Relaxed structures: Ti2Cr2AlC3

The amount of Mn in Ti2Cr2AlC3 was varied, by putting it in place of one Cr atom in cells of 48 and 16 atoms. In each cell the atoms and the lattice relaxed.

Ti2Cr2AlC3 (P63/mmc), spin-polarized, relaxed in r2SCAN:
{"group": "P6_3/mmc", "cell": {"a": 3.003, "c": 22.722}, "sites": [["Al", "2c", "1/3", "2/3", 0.25], ["C", "2a", 0, 0, 0], ["C", "4f", "1/3", "2/3", 0.6139], ["Cr", "4e", 0, 0, 0.1558], ["Ti", "4f", "1/3", "2/3", 0.054]]}

Ti2Cr2AlC3 (P63/mmc), spin-polarized, relaxed in HSE06:
{"group": "P6_3/mmc", "cell": {"a": 2.999, "c": 22.94}, "sites": [["Al", "2c", "1/3", "2/3", 0.25], ["C", "2a", 0, 0, 0], ["C", "4f", "1/3", "2/3", 0.6117], ["Cr", "4e", 0, 0, 0.155], ["Ti", "4f", "1/3", "2/3", 0.0537]]}

Ti2Cr2AlC3 (P63/mmc), spin-polarized, relaxed in HISS (doubtful):
{"group": "P6_3/mmc", "cell": {"a": 2.996, "c": 23.074}, "sites": [["Al", "2c", "1/3", "2/3", 0.25], ["C", "2a", 0, 0, 0], ["C", "4f", "1/3", "2/3", 0.6102], ["Cr", "4e", 0, 0, 0.1543], ["Ti", "4f", "1/3", "2/3", 0.0533]]}

Mn substituting for Cr in Ti2Cr2AlC3 (P63/mmc), 8.33% Mn, spin-polarized, relaxed in r2SCAN:
{"group": "P31m", "cell": {"a": 5.196, "c": 22.723}, "sites": [["Al", "3c", 0, 0.336, 0.2501], ["Al", "3c", 0, 0.6668, 0.7499], ["C", "1a", 0, 0, 0.0007], ["C", "1a", 0, 0, 0.4996], ["C", "2b", "1/3", "2/3", 0.0004], ["C", "2b", "1/3", "2/3", 0.4996], ["C", "3c", 0, 0.3333, 0.6136], ["C", "3c", 0, 0.3333, 0.8865], ["C", "3c", 0, 0.666, 0.1146], ["C", "3c", 0, 0.6668, 0.3856], ["Cr", "1a", 0, 0, 0.3429], ["Cr", "1a", 0, 0, 0.6556], ["Cr", "1a", 0, 0, 0.8443], ["Cr", "2b", "1/3", "2/3", 0.1561], ["Cr", "2b", "1/3", "2/3", 0.3438], ["Cr", "2b", "1/3", "2/3", 0.6556], ["Cr", "2b", "1/3", "2/3", 0.8442], ["Mn", "1a", 0, 0, 0.1568], ["Ti", "3c", 0, 0.3332, 0.0545], ["Ti", "3c", 0, 0.3332, 0.4455], ["Ti", "3c", 0, 0.6665, 0.9462], ["Ti", "3c", 0, 0.6667, 0.5536]]}

Mn substituting for Cr in Ti2Cr2AlC3 (P63/mmc), 8.33% Mn, spin-polarized, relaxed in PBEsol (doubtful):
{"group": "P31m", "cell": {"a": 5.081, "c": 22.481}, "sites": [["Al", "3c", 0, 0.3333, 0.2498], ["Al", "3c", 0, 0.6671, 0.75], ["C", "1a", 0, 0, 0.0009], ["C", "1a", 0, 0, 0.4995], ["C", "2b", "1/3", "2/3", 0.0006], ["C", "2b", "1/3", "2/3", 0.4995], ["C", "3c", 0, 0.3333, 0.6141], ["C", "3c", 0, 0.3334, 0.886], ["C", "3c", 0, 0.665, 0.1152], ["C", "3c", 0, 0.6666, 0.3851], ["Cr", "1a", 0, 0, 0.341], ["Cr", "1a", 0, 0, 0.6575], ["Cr", "1a", 0, 0, 0.8426], ["Cr", "2b", "1/3", "2/3", 0.1579], ["Cr", "2b", "1/3", "2/3", 0.3416], ["Cr", "2b", "1/3", "2/3", 0.6576], ["Cr", "2b", "1/3", "2/3", 0.8425], ["Mn", "1a", 0, 0, 0.159], ["Ti", "3c", 0, 0.3331, 0.0559], ["Ti", "3c", 0, 0.3332, 0.4441], ["Ti", "3c", 0, 0.6666, 0.9454], ["Ti", "3c", 0, 0.6667, 0.5545]]}

Mn substituting for Cr in Ti2Cr2AlC3 (P63/mmc), 25% Mn, spin-polarized, relaxed in r2SCAN (doubtful):
16
Lattice="2.9877 0 0 -1.4938 2.5874 0 0 0 22.686" pbc="T T T"
C 0 0 0.041
Ti 0 1.725 1.267
C 1.494 0.862 2.639
Mn 0 0 3.572
Al 0 1.725 5.678
Cr 0 0 7.747
C 1.494 0.862 8.721
Ti 0 1.725 10.074
C 0 0 11.311
Ti 1.494 0.862 12.543
C 0 1.725 13.903
Cr 0 0 14.87
Al 1.494 0.862 17.013
Cr 0 0 19.158
C 0 1.725 20.13
Ti 1.494 0.862 21.478

Mn substituting for Cr in Ti2Cr2AlC3 (P63/mmc), 25% Mn, spin-polarized, relaxed in PBEsol:
16
Lattice="2.9328 0 0 -1.4664 2.5399 0 0 0 22.4495" pbc="T T T"
C 0 0 0.031
Ti 0 1.693 1.268
C 1.466 0.847 2.62
Mn 0 0 3.533
Al 0 1.693 5.592
Cr 0 0 7.645
C 1.466 0.847 8.632
Ti 0 1.693 9.96
C 0 0 11.206
Ti 1.466 0.847 12.446
C 0 1.693 13.782
Cr 0 0 14.764
Al 1.466 0.847 16.841
Cr 0 0 18.917
C 0 1.693 19.902
Ti 1.466 0.847 21.232

Mn substituting for Cr in Ti2Cr2AlC3 (P63/mmc), 25% Mn, spin-polarized, relaxed in HSE06:
16
Lattice="2.9952 0 0 -1.4976 2.5939 0 0 0 22.8657" pbc="T T T"
C 0 0 0.024
Ti 0 1.729 1.23
C 1.498 0.865 2.598
Mn 0 0 3.556
Al 0 1.729 5.689
Cr 0 0 7.864
C 1.498 0.865 8.858
Ti 0 1.729 10.19
C 0 0 11.421
Ti 1.498 0.865 12.654
C 0 1.729 13.985
Cr 0 0 14.979
Al 1.498 0.865 17.148
Cr 0 0 19.331
C 0 1.729 20.323
Ti 1.498 0.865 21.641

Mn substituting for Cr in Ti2Cr2AlC3 (P63/mmc), 25% Mn, spin-polarized, relaxed in HISS (doubtful):
16
Lattice="2.9971 0 0 -1.4985 2.5955 0 0 0 23.0194" pbc="T T T"
C 0 0 0.029
Ti 0 1.73 1.221
C 1.499 0.865 2.585
Mn 0 0 3.572
Al 0 1.73 5.73
Cr 0 0 7.938
C 1.499 0.865 8.954
Ti 0 1.73 10.263
C 0 0 11.495
Ti 1.499 0.865 12.725
C 0 1.73 14.036
Cr 0 0 15.052
Al 1.499 0.865 17.265
Cr 0 0 19.486
C 0 1.73 20.503
Ti 1.499 0.865 21.791
